Relaxed structures from a DFT study of one NO molecule in hydrogenated amorphous carbon (a-C:H) with 36% H (modelled as C96H54)

They can include metastable forms, forms that only their symmetry keeps from distorting, and reference structures, such as a clean host or a free molecule. Many lattices were held, and may come from another functional. Learned potentials proposed many of the starting structures, and made any amorphous part.

A cell of the film with one added NO (96 C, 54 H, 1 N and 1 O atoms, net moment 1 μB), relaxed in r2SCAN+rVV10:
152
Lattice="10.2548 -0.0977 -0.2893 -0.0942 10.4037 0.2877 -0.2813 0.2827 10.4784" pbc="T T T"
C 7.524 5.344 -0.03
C 7.939 1.735 0.389
C 5.549 1.969 0.393
C 8.155 3.054 0.376
H 2.388 8.946 0.443
C 4.848 5.102 0.498
H 1.815 6.595 0.517
C 6.394 10.152 0.554
H 4.33 9.364 0.663
H 10.134 0.443 0.801
C 3.102 1.213 0.808
H 0.871 4.423 0.919
C 4.546 1 1.103
H 4.51 5.954 1.087
C 5.032 9.963 1.248
H 7.381 7.697 1.338
H 8.123 9.331 1.329
C 7.738 5.129 1.448
C 0.519 3.643 1.59
C 4.859 4.013 1.581
C 8.252 0.939 1.655
C 2.502 2.03 1.675
C 8.187 3.717 1.719
H 4.976 7.293 1.697
C 7.413 10.063 1.672
C 9.743 0.514 1.829
C 1.146 2.482 1.832
C 5.729 2.771 1.767
H 9.509 8.802 1.82
H 1.338 8.71 2.025
C 9.64 3.752 2.29
C 3.758 3.93 2.345
C 7.083 7.404 2.35
H 2.989 4.701 2.385
C 4.75 1.744 2.457
C 7.417 5.932 2.476
C 5.548 7.688 2.542
C 7.061 2.961 2.592
C 5.344 9.228 2.6
C 9.838 9.441 2.644
H 9.771 4.739 2.743
H 3.018 7.617 2.675
C 0.379 1.652 2.827
C 3.456 2.528 2.799
H 1.656 10.145 2.91
C 7.679 1.604 2.991
C 1.08 9.211 2.962
C 6.759 9.666 2.961
C 9.973 2.657 3.323
C 7.569 8.452 3.441
H 3.426 9.903 3.41
H 1.056 1.123 3.498
C 6.699 0.509 3.635
C 5.118 0.831 3.621
C 2.828 7.75 3.741
C 4.466 9.82 3.705
C 7.15 5.304 3.83
C 5.159 6.935 3.79
C 9.016 8.838 3.822
H 1.288 4.176 3.88
H 9.526 7.872 3.947
C 8.758 2.084 3.995
C 6.917 3.739 3.962
C 1.721 8.441 4.064
C 3.102 2.26 4.262
C 5.821 5.866 4.251
H 7.157 8.034 4.358
H 9.13 1.227 4.538
C 0.836 3.438 4.549
C 4.05 7.492 4.614
C 8.362 5.5 4.731
C 5.646 3.657 4.784
H 8.834 6.471 4.839
C 4.279 1.472 4.888
C 8.085 3.143 4.873
C 2.014 2.574 5.015
C 4.62 8.967 4.976
C 8.96 4.357 5.088
C 5.137 4.886 5.06
C 9.183 9.496 5.249
C 6.815 10.236 5.258
C 5.323 2.408 5.473
C 1.323 8.577 5.501
C 5.993 9.203 5.548
C 0.156 4.264 5.695
H 0.938 7.562 5.721
C 3.625 0.457 5.801
H 0.663 5.233 5.788
C 3.679 6.648 5.832
C 4.093 5.363 5.924
C 0.156 9.397 6.066
C 8.044 10.201 6.136
C 3.857 9.425 6.194
H 9.592 1.415 6.282
C 6.266 1.987 6.322
C 7.679 2.484 6.295
C 1.922 2.031 6.446
C 8.561 1.183 6.531
C 2.515 8.723 6.52
C 2.552 0.691 6.555
H 0.285 3.76 6.655
H 3.727 4.723 6.728
H 0.884 1.991 6.763
H 6.098 1.104 6.922
C 6.161 8.668 6.932
C 2.859 7.282 6.957
H 6.182 7.567 6.979
H 2.402 2.751 7.138
H 1.934 6.708 7.105
H 8.756 7.579 7.147
C 7.517 9.315 7.367
C 8.022 3.384 7.473
C 4.811 9.269 7.485
C 0.501 9.562 7.476
H 8.569 1.03 7.612
H 9.084 3.587 7.593
C 1.985 9.776 7.554
H 5.048 10.288 7.801
C 8.609 8.378 7.894
H 4.568 6.684 8.1
H 7.286 10.022 8.172
C 3.652 7.234 8.298
H 6.155 3.628 8.404
C 7.228 3.817 8.459
C -0.285 9.104 8.468
C 4.01 8.667 8.634
H 8.245 7.894 8.807
C 2.696 9.493 8.895
H 6.355 1.535 9.124
H 3.649 4.566 9.134
H 5.626 5.538 9.1
O 0.299 2.023 9.237
N 0.805 3.079 9.236
H 3.011 10.459 9.307
H 8.871 4.569 9.53
C 2.935 6.589 9.456
H 4.61 8.674 9.551
C 7.806 4.348 9.75
C 0.278 9.109 9.861
C 3.363 5.228 9.964
C 1.799 8.795 9.957
H 4.814 2.911 10.124
C 5.767 5.889 10.126
H 7.8 6.495 10.076
H 5.641 6.977 10.072
C 2.048 7.324 10.138
C 6.407 1.444 10.211
H 6.307 9.663 10.277
H 0.089 10.092 10.317
H 2.319 1.097 10.411
H 2.532 4.751 10.487
H -0.258 8.379 10.485

A cell of the film with one added NO (96 C, 54 H, 1 N and 1 O atoms, net moment 1 μB), relaxed in r2SCAN+rVV10:
152
Lattice="10.2548 -0.0977 -0.2893 -0.0942 10.4037 0.2877 -0.2813 0.2827 10.4784" pbc="T T T"
C 7.524 5.345 -0.031
C 7.951 1.735 0.388
C 5.559 1.974 0.392
C 8.166 3.059 0.374
H 2.395 8.936 0.442
C 4.847 5.099 0.493
H 1.815 6.585 0.509
C 6.401 10.155 0.551
H 4.336 9.368 0.655
H 10.146 0.44 0.811
C 3.105 1.225 0.797
H 0.862 4.417 0.917
C 4.551 1.006 1.096
H 4.504 5.951 1.078
C 5.037 9.966 1.242
H 7.386 7.697 1.336
H 8.128 9.33 1.327
C 7.741 5.13 1.446
C 0.524 3.647 1.604
C 4.86 4.014 1.58
C 8.261 0.937 1.654
C 2.504 2.033 1.673
C 8.189 3.718 1.717
H 4.98 7.292 1.692
C 7.419 10.063 1.669
C 9.75 0.511 1.834
C 1.147 2.484 1.839
C 5.732 2.773 1.767
H 9.511 8.8 1.822
H 1.341 8.712 2.024
C 9.643 3.751 2.297
C 3.758 3.929 2.343
C 7.087 7.405 2.348
H 2.988 4.699 2.383
C 4.752 1.744 2.454
C 7.421 5.932 2.475
C 5.551 7.688 2.537
C 7.063 2.961 2.59
C 5.347 9.229 2.595
C 9.84 9.439 2.647
H 3.02 7.617 2.672
C 0.383 1.65 2.833
C 3.457 2.526 2.797
H 9.764 4.737 2.754
H 1.657 10.145 2.914
C 7.682 1.604 2.988
C 1.083 9.21 2.963
C 6.763 9.667 2.958
C 9.975 2.654 3.329
C 7.571 8.452 3.44
H 3.429 9.902 3.405
H 1.059 1.123 3.506
C 6.702 0.509 3.631
C 5.12 0.831 3.617
C 2.831 7.75 3.739
C 4.469 9.819 3.701
C 7.153 5.304 3.828
C 5.162 6.935 3.785
C 9.018 8.836 3.823
H 1.288 4.174 3.886
H 9.527 7.869 3.949
C 8.758 2.082 3.995
C 6.92 3.739 3.959
C 1.724 8.439 4.063
C 5.823 5.865 4.247
C 3.101 2.259 4.262
H 7.156 8.034 4.355
H 9.126 1.224 4.538
C 0.837 3.436 4.556
C 4.053 7.491 4.61
C 8.362 5.499 4.732
C 5.647 3.656 4.78
H 8.833 6.47 4.845
C 4.28 1.471 4.885
C 8.085 3.143 4.87
C 2.016 2.573 5.02
C 4.624 8.966 4.972
C 8.96 4.357 5.089
C 5.138 4.885 5.055
C 9.186 9.496 5.25
C 6.819 10.237 5.255
C 5.324 2.407 5.469
C 1.325 8.576 5.5
C 5.997 9.203 5.545
C 0.156 4.261 5.701
H 0.94 7.561 5.72
C 3.627 0.454 5.798
H 0.663 5.229 5.798
C 3.682 6.647 5.827
C 4.095 5.362 5.918
C 0.159 9.396 6.066
C 8.047 10.203 6.134
C 3.86 9.423 6.19
H 9.595 1.421 6.278
C 6.266 1.985 6.318
C 7.677 2.485 6.292
C 8.564 1.187 6.529
C 1.937 2.036 6.457
C 2.518 8.721 6.517
C 2.557 0.689 6.555
H 0.281 3.752 6.659
H 3.727 4.721 6.721
H 0.906 2.01 6.797
H 6.098 1.102 6.917
C 6.165 8.669 6.929
C 2.862 7.279 6.952
H 6.189 7.568 6.975
H 2.441 2.749 7.135
H 1.937 6.706 7.1
H 8.758 7.581 7.148
C 7.52 9.317 7.365
C 8.016 3.392 7.465
C 4.814 9.266 7.482
C 0.505 9.562 7.476
H 8.575 1.035 7.61
H 9.073 3.612 7.57
C 1.989 9.774 7.553
H 5.049 10.285 7.798
C 8.612 8.381 7.894
H 4.571 6.679 8.094
H 7.288 10.026 8.169
C 3.655 7.229 8.293
H 6.156 3.613 8.415
C 7.227 3.814 8.459
C -0.281 9.105 8.468
C 4.014 8.662 8.631
H 8.247 7.898 8.808
C 2.701 9.488 8.893
H 6.369 1.541 9.123
H 3.659 4.562 9.123
H 5.629 5.538 9.098
O 0.588 3.067 9.196
H 3.015 10.452 9.308
C 2.937 6.582 9.448
N 0.05 2.066 9.5
H 8.872 4.575 9.525
H 4.614 8.668 9.547
C 7.809 4.349 9.747
C 0.284 9.107 9.861
C 3.365 5.219 9.955
C 1.804 8.788 9.954
H 4.829 2.917 10.12
C 5.767 5.888 10.124
H 7.8 6.495 10.074
H 5.641 6.975 10.071
C 2.05 7.315 10.132
C 6.418 1.446 10.21
H 6.313 9.667 10.272
H 0.1 10.091 10.317
H 2.322 1.122 10.394
H 2.533 4.738 10.472
H -0.254 8.38 10.485

A cell of the film with one added NO (96 C, 54 H, 1 N and 1 O atoms, net moment 1 μB), relaxed in r2SCAN+rVV10:
152
Lattice="10.2548 -0.0977 -0.2893 -0.0942 10.4037 0.2877 -0.2813 0.2827 10.4784" pbc="T T T"
C 7.505 5.347 -0.034
C 7.926 1.735 0.381
C 5.535 1.972 0.386
C 8.129 3.053 0.372
H 2.386 8.992 0.438
C 4.837 5.114 0.51
H 1.84 6.646 0.548
C 6.381 10.155 0.546
H 4.319 9.362 0.658
H 10.12 0.442 0.792
C 3.088 1.227 0.787
H 0.832 4.412 0.885
C 4.53 1.003 1.09
H 4.514 5.961 1.113
C 5.019 9.965 1.241
H 7.37 7.698 1.332
H 8.11 9.331 1.32
C 7.724 5.131 1.443
C 8.24 0.94 1.646
C 0.497 3.639 1.568
C 4.841 4.013 1.581
C 2.486 2.035 1.662
C 8.17 3.717 1.712
H 4.964 7.3 1.692
C 7.401 10.064 1.664
C 9.732 0.513 1.82
C 1.128 2.482 1.809
C 5.713 2.772 1.762
H 9.499 8.8 1.812
H 1.329 8.703 2.021
C 9.626 3.75 2.276
C 3.739 3.927 2.342
C 7.073 7.406 2.344
C 4.733 1.743 2.449
H 2.97 4.697 2.386
C 7.407 5.933 2.471
C 5.538 7.691 2.538
C 7.047 2.962 2.587
C 5.333 9.231 2.595
C 9.828 9.44 2.636
H 9.762 4.737 2.727
H 3.015 7.62 2.672
C 0.369 1.651 2.812
C 3.437 2.523 2.792
H 1.647 10.142 2.901
C 7.667 1.606 2.982
C 1.071 9.208 2.956
C 6.749 9.669 2.954
C 9.963 2.655 3.31
C 7.559 8.453 3.434
H 3.416 9.905 3.408
H 1.05 1.126 3.482
C 6.69 0.512 3.627
C 5.108 0.834 3.614
C 2.823 7.752 3.739
C 4.458 9.823 3.7
C 7.142 5.306 3.826
C 5.152 6.937 3.786
C 9.008 8.835 3.814
H 1.277 4.172 3.871
H 9.516 7.867 3.935
C 8.748 2.083 3.983
C 6.908 3.74 3.958
C 1.714 8.44 4.06
C 5.813 5.868 4.247
C 3.088 2.261 4.259
H 7.147 8.036 4.351
H 9.119 1.223 4.521
C 0.823 3.434 4.539
C 4.045 7.496 4.613
C 8.353 5.501 4.727
C 5.641 3.661 4.785
H 8.825 6.471 4.839
C 4.272 1.478 4.883
C 8.079 3.143 4.866
C 2.002 2.576 5.015
C 4.616 8.971 4.97
C 8.951 4.357 5.081
C 5.131 4.889 5.061
C 9.179 9.49 5.241
C 6.812 10.239 5.25
C 5.32 2.409 5.471
C 1.319 8.576 5.497
C 5.99 9.206 5.542
C 0.142 4.253 5.685
H 0.94 7.56 5.721
C 3.618 0.462 5.792
H 0.658 5.214 5.804
C 3.68 6.657 5.834
C 4.094 5.371 5.929
C 0.152 9.393 6.059
C 8.044 10.198 6.126
H 9.598 1.415 6.243
C 3.853 9.433 6.186
C 6.267 1.982 6.314
C 7.682 2.473 6.293
C 2.548 0.699 6.548
C 8.573 1.177 6.514
C 1.939 2.051 6.461
C 2.513 8.731 6.515
H 0.257 3.728 6.632
H 3.73 4.734 6.737
H 0.917 2.042 6.836
H 6.097 1.1 6.913
C 6.158 8.674 6.927
C 2.86 7.293 6.957
H 6.178 7.573 6.975
H 2.475 2.76 7.118
H 1.936 6.722 7.104
H 8.756 7.582 7.158
C 7.514 9.321 7.36
C 8.031 3.346 7.492
C 4.809 9.281 7.476
C 0.498 9.567 7.467
C 1.981 9.787 7.545
H 8.604 1.024 7.597
H 9.1 3.449 7.667
H 5.049 10.3 7.786
C 8.607 8.388 7.896
H 4.567 6.699 8.106
H 7.282 10.035 8.159
H 6.144 3.716 8.333
C 3.653 7.254 8.3
C 7.224 3.834 8.441
C -0.288 9.119 8.462
C 4.01 8.689 8.629
O 0.726 4.735 8.724
N 0.428 5.876 8.713
H 8.246 7.91 8.814
C 2.697 9.516 8.885
H 6.339 1.542 9.117
H 3.625 4.602 9.143
H 5.601 5.552 9.108
H 3.014 10.484 9.289
C 2.951 6.628 9.473
H 4.612 8.701 9.543
H 8.841 4.567 9.557
C 7.78 4.349 9.748
C 0.28 9.149 9.855
C 3.349 5.264 9.977
C 1.801 8.832 9.955
H 4.802 2.916 10.116
C 5.75 5.9 10.133
H 7.787 6.492 10.066
H 5.625 6.988 10.083
C 6.393 1.447 10.204
C 2.061 7.37 10.16
H 6.294 9.667 10.268
H 0.102 10.146 10.287
H 2.305 1.141 10.375
H 2.51 4.802 10.502
H -0.26 8.439 10.497

A cell of the film with one added NO (96 C, 54 H, 1 N and 1 O atoms, net moment 1 μB), relaxed in r2SCAN+rVV10:
152
Lattice="10.2548 -0.0977 -0.2893 -0.0942 10.4037 0.2877 -0.2813 0.2827 10.4784" pbc="T T T"
C 7.507 5.332 -0.036
C 7.933 1.719 0.382
C 5.543 1.958 0.387
C 8.132 3.039 0.373
H 2.407 8.999 0.445
C 4.835 5.098 0.508
C 6.388 10.14 0.548
H 1.851 6.656 0.564
H 4.327 9.348 0.661
H 10.126 0.417 0.794
C 3.099 1.212 0.786
H 0.836 4.381 0.865
C 4.54 0.989 1.091
H 4.514 5.948 1.109
C 5.027 9.951 1.242
H 7.377 7.687 1.335
H 8.117 9.316 1.322
C 7.73 5.118 1.442
C 8.248 0.924 1.646
C 0.503 3.613 1.555
C 4.844 3.999 1.58
C 2.494 2.015 1.662
C 8.176 3.704 1.711
H 4.97 7.285 1.697
C 7.408 10.049 1.665
C 9.738 0.493 1.822
C 1.135 2.458 1.805
C 5.719 2.76 1.762
H 9.5 8.78 1.822
H 1.327 8.672 2.028
C 9.635 3.73 2.268
C 3.743 3.911 2.342
C 7.079 7.393 2.347
C 4.741 1.729 2.449
H 2.972 4.68 2.385
C 7.414 5.921 2.471
C 5.544 7.678 2.541
C 7.054 2.951 2.587
C 5.34 9.218 2.597
C 9.832 9.422 2.643
H 9.777 4.718 2.715
H 3.021 7.605 2.682
C 0.377 1.631 2.81
C 3.444 2.506 2.791
H 1.653 10.119 2.892
C 7.674 1.593 2.98
C 1.075 9.187 2.959
C 6.757 9.655 2.956
C 9.972 2.637 3.304
C 7.565 8.44 3.439
H 3.424 9.892 3.413
H 1.058 1.106 3.482
C 6.698 0.501 3.626
C 5.117 0.822 3.615
C 2.83 7.739 3.748
C 4.466 9.811 3.704
H 1.294 4.141 3.848
C 7.15 5.294 3.825
C 5.16 6.926 3.79
C 9.012 8.821 3.822
H 9.52 7.853 3.946
C 8.757 2.07 3.979
C 6.918 3.729 3.958
C 1.721 8.427 4.068
C 5.823 5.856 4.249
C 3.1 2.247 4.259
H 7.149 8.024 4.355
H 9.126 1.208 4.515
C 0.835 3.415 4.526
C 4.055 7.485 4.619
C 8.364 5.49 4.723
C 5.651 3.649 4.787
H 8.833 6.461 4.839
C 4.283 1.466 4.885
C 8.093 3.133 4.863
C 2.011 2.561 5.011
C 4.625 8.961 4.975
C 8.968 4.348 5.071
C 5.143 4.878 5.065
C 9.182 9.477 5.25
C 6.819 10.234 5.251
C 5.333 2.398 5.474
C 1.323 8.563 5.505
C 5.998 9.202 5.548
C 0.167 4.258 5.658
H 0.674 5.226 5.726
H 0.943 7.547 5.728
C 3.624 0.45 5.793
C 3.693 6.645 5.842
C 4.107 5.361 5.935
C 0.155 9.38 6.069
C 8.05 10.199 6.129
H 9.613 1.412 6.224
C 3.858 9.421 6.189
C 6.282 1.976 6.318
C 7.7 2.469 6.291
C 2.553 0.688 6.547
C 8.592 1.175 6.508
C 1.946 2.042 6.458
C 2.517 8.719 6.519
H 0.307 3.774 6.626
H 3.744 4.723 6.743
H 0.925 2.039 6.833
H 6.114 1.096 6.92
C 6.166 8.68 6.938
C 2.868 7.281 6.963
H 6.198 7.579 6.994
H 2.49 2.749 7.112
H 1.948 6.701 7.095
H 8.731 7.614 7.212
C 7.509 9.348 7.374
C 8.057 3.339 7.491
C 4.812 9.275 7.481
C 0.503 9.562 7.475
C 1.987 9.777 7.548
H 8.636 1.023 7.591
H 9.129 3.443 7.666
H 5.043 10.297 7.79
C 8.597 8.433 7.936
O -0.05 5.948 8.014
H 4.567 6.689 8.118
H 7.257 10.079 8.151
H 6.166 3.711 8.317
C 3.653 7.246 8.308
C 7.246 3.824 8.438
C -0.285 9.144 8.482
C 4.015 8.68 8.633
H 8.235 7.975 8.865
C 2.707 9.512 8.889
H 6.348 1.527 9.117
H 3.614 4.59 9.144
H 5.603 5.527 9.105
N 0.049 5.93 9.187
H 3.029 10.483 9.284
C 2.938 6.62 9.477
H 4.617 8.69 9.548
H 8.857 4.545 9.576
C 7.782 4.331 9.753
C 0.297 9.184 9.87
C 3.34 5.251 9.98
C 1.813 8.839 9.965
H 4.811 2.901 10.116
C 5.75 5.879 10.129
H 7.79 6.475 10.061
H 5.626 6.967 10.073
C 6.401 1.432 10.205
C 2.061 7.371 10.166
H 6.301 9.651 10.27
H 0.148 10.194 10.284
H 2.319 1.129 10.371
H 2.5 4.79 10.504
H -0.253 8.498 10.529

A cell of the film with one added NO (96 C, 54 H, 1 N and 1 O atoms, net moment 1 μB), relaxed in r2SCAN+rVV10:
152
Lattice="10.2548 -0.0977 -0.2893 -0.0942 10.4037 0.2877 -0.2813 0.2827 10.4784" pbc="T T T"
C 7.556 5.339 -0.006
H 2.781 4.624 0.176
C 7.955 1.752 0.413
C 5.57 1.991 0.406
C 8.202 3.064 0.422
H 2.404 8.994 0.429
C 4.864 5.117 0.529
H 1.835 6.657 0.537
C 6.406 10.17 0.562
H 4.343 9.382 0.655
H 10.123 0.462 0.802
C 3.116 1.248 0.79
H 0.872 4.435 0.925
C 4.558 1.022 1.099
H 4.582 5.981 1.126
C 5.041 9.981 1.246
H 7.393 7.695 1.345
H 8.127 9.346 1.337
C 7.749 5.134 1.479
C 0.527 3.656 1.598
C 4.864 4.022 1.602
C 8.253 0.953 1.674
C 2.509 2.044 1.672
H 4.984 7.315 1.696
C 7.418 10.077 1.682
C 9.743 0.528 1.834
C 1.15 2.492 1.826
C 5.741 2.785 1.787
C 8.203 3.726 1.76
H 9.498 8.821 1.81
H 1.311 8.691 2.002
C 9.659 3.767 2.313
C 3.761 3.933 2.363
H 2.991 4.702 2.407
C 7.088 7.412 2.358
C 4.757 1.753 2.461
C 7.416 5.938 2.502
C 5.556 7.706 2.542
C 7.071 2.973 2.623
H 3.029 7.665 2.636
C 5.35 9.244 2.599
C 9.836 9.454 2.635
C 0.389 1.659 2.826
C 3.459 2.528 2.806
H 9.8 4.751 2.768
H 1.653 10.152 2.834
C 1.075 9.222 2.929
C 7.687 1.614 3.012
C 6.765 9.677 2.967
C 9.991 2.663 3.333
C 7.573 8.46 3.443
H 3.434 9.925 3.409
H 1.07 1.125 3.49
C 6.708 0.517 3.643
C 5.127 0.837 3.621
C 2.841 7.8 3.703
C 4.474 9.836 3.702
C 5.155 6.957 3.784
C 9.022 8.842 3.814
H 1.323 4.157 3.863
C 7.141 5.317 3.865
H 9.533 7.874 3.931
C 8.776 2.095 4.007
C 6.93 3.756 4.003
C 1.73 8.476 4.035
C 3.109 2.258 4.271
C 5.79 5.868 4.253
H 7.164 8.043 4.363
H 9.146 1.237 4.549
C 0.858 3.441 4.546
C 4.047 7.529 4.59
C 5.637 3.649 4.783
C 8.359 5.52 4.761
C 4.289 1.469 4.89
C 8.114 3.157 4.892
H 8.823 6.496 4.869
C 2.022 2.572 5.026
C 5.018 4.872 4.963
C 4.629 8.981 4.967
C 8.981 4.381 5.095
C 9.188 9.49 5.242
C 6.823 10.243 5.263
C 5.363 2.385 5.439
C 1.33 8.595 5.473
C 6 9.208 5.545
C 0.188 4.304 5.671
H 0.685 5.281 5.718
C 3.839 5.326 5.677
C 3.583 6.662 5.746
H 0.952 7.574 5.671
C 3.632 0.459 5.801
C 0.163 9.396 6.053
C 8.057 10.192 6.134
H 3.226 4.626 6.232
C 3.862 9.427 6.188
H 9.63 1.383 6.274
C 6.319 1.972 6.291
C 7.731 2.481 6.31
C 8.599 1.164 6.531
C 1.932 2.038 6.462
C 2.512 8.731 6.503
C 2.556 0.694 6.55
H 0.349 3.83 6.642
H 0.9 2.014 6.803
H 6.124 1.118 6.924
C 2.824 7.28 6.925
C 6.167 8.66 6.923
H 6.187 7.558 6.962
H 2.443 2.742 7.141
H 1.89 6.727 7.098
H 8.768 7.575 7.163
N 5.127 4.586 7.383
C 7.522 9.308 7.363
C 8.128 3.381 7.487
H 9.178 3.667 7.5
C 4.817 9.261 7.474
C 0.508 9.562 7.461
C 1.989 9.782 7.539
H 8.61 1.012 7.614
O 4.63 3.544 7.671
H 5.057 10.278 7.795
C 8.62 8.382 7.9
H 4.547 6.66 8.072
H 7.284 10.021 8.162
C 3.637 7.222 8.27
C 7.399 3.745 8.544
C -0.278 9.121 8.46
H 6.387 3.396 8.617
C 4.01 8.655 8.613
H 8.262 7.907 8.822
C 2.71 9.503 8.875
H 6.369 1.538 9.138
H 5.657 5.422 9.126
H 3.506 4.527 9.274
H 3.045 10.469 9.272
C 2.928 6.614 9.463
H 4.607 8.649 9.532
H 8.988 4.613 9.639
C 7.924 4.358 9.803
C 0.294 9.18 9.849
C 1.809 8.838 9.947
C 3.328 5.274 10.047
H 5.651 6.918 9.995
H 4.845 2.938 10.135
C 5.786 5.838 10.129
H 7.806 6.509 10.11
C 2.05 7.37 10.139
C 6.427 1.461 10.225
H 6.32 9.684 10.282
H 0.137 10.194 10.253
H 2.342 1.168 10.371
H -0.253 8.5 10.517

A cell of the film with one added NO (96 C, 54 H, 1 N and 1 O atoms, net moment 1 μB), relaxed in r2SCAN+rVV10:
152
Lattice="10.2548 -0.0977 -0.2893 -0.0942 10.4037 0.2877 -0.2813 0.2827 10.4784" pbc="T T T"
C 7.497 5.291 -0.036
C 7.918 1.693 0.399
C 5.525 1.944 0.393
C 8.135 3.007 0.398
C 4.818 5.079 0.496
H 1.75 6.607 0.5
H 2.381 8.952 0.454
C 6.364 10.122 0.56
H 4.301 9.337 0.671
H 10.102 0.402 0.811
C 3.076 1.199 0.795
H 0.826 4.37 0.883
C 4.518 0.978 1.099
H 4.513 5.939 1.091
H 7.346 7.673 1.34
H 8.091 9.295 1.335
C 5.002 9.939 1.253
C 7.704 5.091 1.443
C 0.482 3.599 1.567
C 4.822 3.986 1.576
C 8.224 0.902 1.662
C 2.472 2.002 1.671
C 8.158 3.683 1.729
H 4.934 7.279 1.701
C 7.383 10.029 1.678
C 9.714 0.478 1.838
C 1.113 2.444 1.816
C 5.699 2.747 1.767
H 9.47 8.768 1.834
H 1.292 8.648 2.039
C 9.617 3.72 2.281
C 3.72 3.901 2.336
C 7.044 7.374 2.349
H 2.949 4.67 2.373
C 4.719 1.72 2.455
C 7.371 5.897 2.463
C 5.511 7.668 2.545
C 7.031 2.931 2.597
C 5.312 9.207 2.607
H 9.76 4.709 2.723
H 2.991 7.598 2.689
C 9.804 9.407 2.656
C 0.355 1.619 2.824
C 3.423 2.5 2.797
H 1.624 10.103 2.887
C 7.651 1.576 2.989
C 1.046 9.172 2.967
C 6.729 9.638 2.968
C 9.952 2.628 3.318
H 3.397 9.885 3.424
H 1.037 1.095 3.495
C 7.534 8.419 3.451
C 6.675 0.487 3.633
C 5.093 0.813 3.622
C 4.439 9.803 3.714
C 7.112 5.27 3.816
C 5.126 6.914 3.792
C 2.804 7.736 3.756
C 8.983 8.803 3.834
H 1.272 4.139 3.857
C 8.735 2.057 3.986
C 6.887 3.708 3.966
H 9.496 7.838 3.957
C 1.694 8.42 4.078
C 5.778 5.832 4.236
C 3.079 2.247 4.267
H 7.116 8.002 4.367
H 9.105 1.192 4.516
C 0.817 3.415 4.54
C 4.027 7.478 4.626
C 8.349 5.467 4.673
C 5.619 3.629 4.79
H 8.817 6.439 4.776
C 4.256 1.458 4.894
C 8.071 3.118 4.873
C 1.992 2.564 5.023
C 5.085 4.855 5.04
C 4.598 8.956 4.99
C 8.943 4.337 5.061
C 9.151 9.458 5.261
C 6.795 10.23 5.258
C 5.313 2.382 5.485
C 1.296 8.558 5.514
C 5.964 9.21 5.57
C 0.14 4.264 5.667
H 0.636 5.24 5.73
H 0.917 7.542 5.737
C 3.584 0.446 5.792
C 3.653 6.633 5.838
C 4.045 5.339 5.908
C 0.128 9.373 6.077
C 8.026 10.188 6.134
H 9.6 1.398 6.196
C 3.822 9.421 6.198
C 6.265 1.955 6.326
C 7.686 2.44 6.299
C 8.587 1.153 6.501
C 1.924 2.045 6.47
C 2.488 8.714 6.528
C 2.52 0.685 6.554
H 0.279 3.789 6.64
H 3.677 4.698 6.711
H 0.904 2.052 6.846
O 6.788 5.936 6.809
H 6.095 1.075 6.926
C 2.841 7.274 6.969
C 6.113 8.733 6.972
H 2.476 2.745 7.123
H 1.918 6.699 7.124
H 6.094 7.65 7.056
H 8.743 7.655 7.205
C 7.477 9.365 7.394
C 8.075 3.257 7.515
N 7.685 5.69 7.539
C 4.765 9.315 7.503
C 0.476 9.566 7.482
H 8.659 0.998 7.581
C 1.957 9.774 7.558
H 9.148 3.365 7.678
H 4.953 10.344 7.819
C 8.576 8.45 7.946
H 4.553 6.696 8.122
C 9.94 9.07 8.206
H 7.254 10.106 8.17
C 3.634 7.245 8.311
H 6.19 3.663 8.352
C 7.27 3.756 8.481
C 3.98 8.684 8.645
H 8.221 7.968 8.866
C 2.669 9.504 8.902
H 6.332 1.5 9.128
H 3.587 4.574 9.138
H 5.584 5.451 9.096
H 2.983 10.474 9.304
C 2.903 6.607 9.467
H 8.868 4.525 9.576
H 4.583 8.691 9.56
C 7.807 4.288 9.777
C 0.269 9.201 9.88
C 3.317 5.238 9.973
H 5.621 6.914 10.022
C 1.773 8.819 9.966
H 4.794 2.885 10.12
C 5.739 5.827 10.109
H 7.773 6.438 10.064
C 1.999 7.34 10.133
C 6.383 1.413 10.217
H 6.275 9.633 10.283
H 0.146 10.214 10.293
H 2.294 1.111 10.384
H 2.483 4.774 10.504
H -0.296 8.533 10.545
